Relaxed surfaces of YNaS4Zn2 (P-3m1)

Miller indices refer to the conventional cell with roughly a = 3.9 Å, c = 12.7 Å. A slab's termination, or an adsorbate's site, needn't be the most stable one. Unless it was free, the lattice is the bulk crystal's, which may come from another functional.

A (01-12) slab (4 Na, 16 S, 4 Y and 8 Zn atoms), relaxed in r2SCAN+rVV10:
32
Lattice="3.8663 0 0 0 14.6295 0 0 0 25.746" pbc="T T F"
S 1.933 12.673 7.823
Zn 1.933 3.896 8.431
S 0 5.125 8.387
Na 1.933 7.532 8.437
Y 0 14.269 8.438
S 1.933 1.656 8.553
S 0 9.454 8.7
Zn 1.933 10.683 9.091
Zn 0 5.503 10.758
S 0 14.268 11.074
Y 1.933 1.485 11.347
S 1.933 6.68 11.271
Na 0 8.912 11.388
S 1.933 11.04 11.542
S 0 3.349 11.681
Zn 0 12.173 12.146
Zn 1.933 7.055 13.6
S 1.933 1.249 14.065
S 0 8.187 14.204
Y 0 3.113 14.399
Na 1.933 10.316 14.358
S 0 12.547 14.475
S 1.933 4.959 14.672
Zn 1.933 13.725 14.988
Zn 0 8.544 16.655
S 1.933 9.774 17.046
S 0 2.942 17.193
Zn 0 0.702 17.315
Y 1.933 4.959 17.308
Na 0 11.696 17.309
S 1.933 14.103 17.359
S 0 6.554 17.923

A (01-14) slab (5 Na, 20 S, 5 Y and 10 Zn atoms), relaxed in r2SCAN+rVV10:
40
Lattice="3.8663 0 0 0 18.6696 0 0 0 25.7357" pbc="T T F"
S 1.933 6.777 7.723
S 1.933 15.369 7.766
S 1.933 11.705 8.112
Na 0 4.743 8.205
Y 0 13.547 8.206
Zn 0 7.84 8.264
S 1.933 2.637 8.912
Zn 0 1.476 9.277
Zn 1.933 10.524 10.03
S 0 9.117 10.124
Y 1.933 16.174 10.246
S 0 18.12 10.176
Na 1.933 7.045 10.668
S 0 14.368 10.756
Zn 1.933 3.597 11.143
S 0 4.925 11.172
S 1.933 11.436 12.233
Zn 0 12.761 12.412
S 1.933 1.891 12.699
Y 0 0 12.868
Na 0 9.335 12.868
S 1.933 16.778 13.037
Zn 0 5.909 13.324
S 1.933 7.233 13.502
S 0 13.744 14.564
Zn 1.933 15.073 14.592
S 0 4.301 14.979
Na 1.933 11.625 15.067
Y 1.933 2.496 15.49
S 0 0.55 15.56
S 0 9.552 15.612
Zn 1.933 8.146 15.706
Zn 0 17.194 16.459
S 1.933 16.033 16.824
Y 0 5.122 17.529
Zn 0 10.83 17.472
Na 0 13.927 17.53
S 1.933 6.965 17.624
S 1.933 3.301 17.97
S 1.933 11.892 18.013

A (01-13) slab (8 Na, 32 S, 8 Y and 16 Zn atoms), relaxed in r2SCAN+rVV10:
64
Lattice="3.8663 0 0 0 32.8681 0 0 0 25.9823" pbc="T T F"
S 1.933 1.538 7.429
S 1.933 30.729 7.473
Y 0 32.482 7.684
S 1.933 11.592 8.773
Na 0 9.469 8.877
S 0 27.746 8.998
Zn 1.933 29.057 9.046
Na 1.933 25.876 9.086
S 1.933 7.326 9.253
Zn 0 6.085 9.487
Zn 0 12.538 9.482
S 0 23.455 9.489
Zn 1.933 22.314 9.757
Y 1.933 1.985 9.95
S 1.933 16.462 10.068
S 0 3.997 10.165
S 0 0.204 10.327
S 1.933 20.109 10.308
Y 0 18.194 10.525
S 1.933 29.935 11.409
Zn 1.933 7.976 11.547
S 0 13.535 11.513
Na 1.933 11.376 11.701
Zn 1.933 14.904 11.729
Na 0 27.803 11.71
Zn 0 31.176 11.719
Zn 0 24.285 11.781
S 0 9.25 11.915
S 1.933 25.506 12.017
S 1.933 2.298 12.876
Y 0 4.089 12.864
S 1.933 6.082 12.863
S 0 18.538 13.119
Y 1.933 20.531 13.119
S 0 22.322 13.106
S 0 31.982 13.966
S 1.933 15.37 14.067
Zn 1.933 0.335 14.201
Zn 0 9.716 14.253
Na 0 13.244 14.282
Zn 1.933 26.313 14.263
Na 1.933 29.685 14.273
Zn 0 16.644 14.435
S 1.933 11.086 14.469
S 0 27.553 14.573
Y 1.933 6.426 15.458
S 0 4.511 15.674
S 1.933 24.416 15.655
S 1.933 20.623 15.817
S 0 8.158 15.914
Y 0 22.635 16.033
Zn 0 2.306 16.225
S 1.933 1.166 16.493
Zn 1.933 12.082 16.501
Zn 1.933 18.535 16.496
S 0 17.294 16.729
Zn 0 28.432 16.936
Na 0 31.612 16.896
S 1.933 29.742 16.985
Na 1.933 15.151 17.105
S 0 13.029 17.209
Y 1.933 25.006 18.298
S 0 26.759 18.509
S 0 23.083 18.553

A (0001) slab (2 Na, 8 S, 2 Y and 4 Zn atoms), relaxed in r2SCAN+rVV10:
16
Lattice="3.8663 0 0 0 6.6966 0 0 0 28.3069" pbc="T T F"
Na 0 6.689 8.067
S 0 2.224 9.489
S 1.933 5.59 9.515
Zn 0 4.404 10.298
Zn 1.933 1.181 10.358
S 0 4.47 12.621
S 1.933 1.11 12.659
Y 1.933 3.352 14.144
Y 0 6.693 14.163
S 0 2.238 15.648
S 1.933 5.575 15.686
Zn 0 2.167 17.949
Zn 1.933 5.641 18.009
S 1.933 1.125 18.818
S 0 4.455 18.792
Na 1.933 3.356 20.24
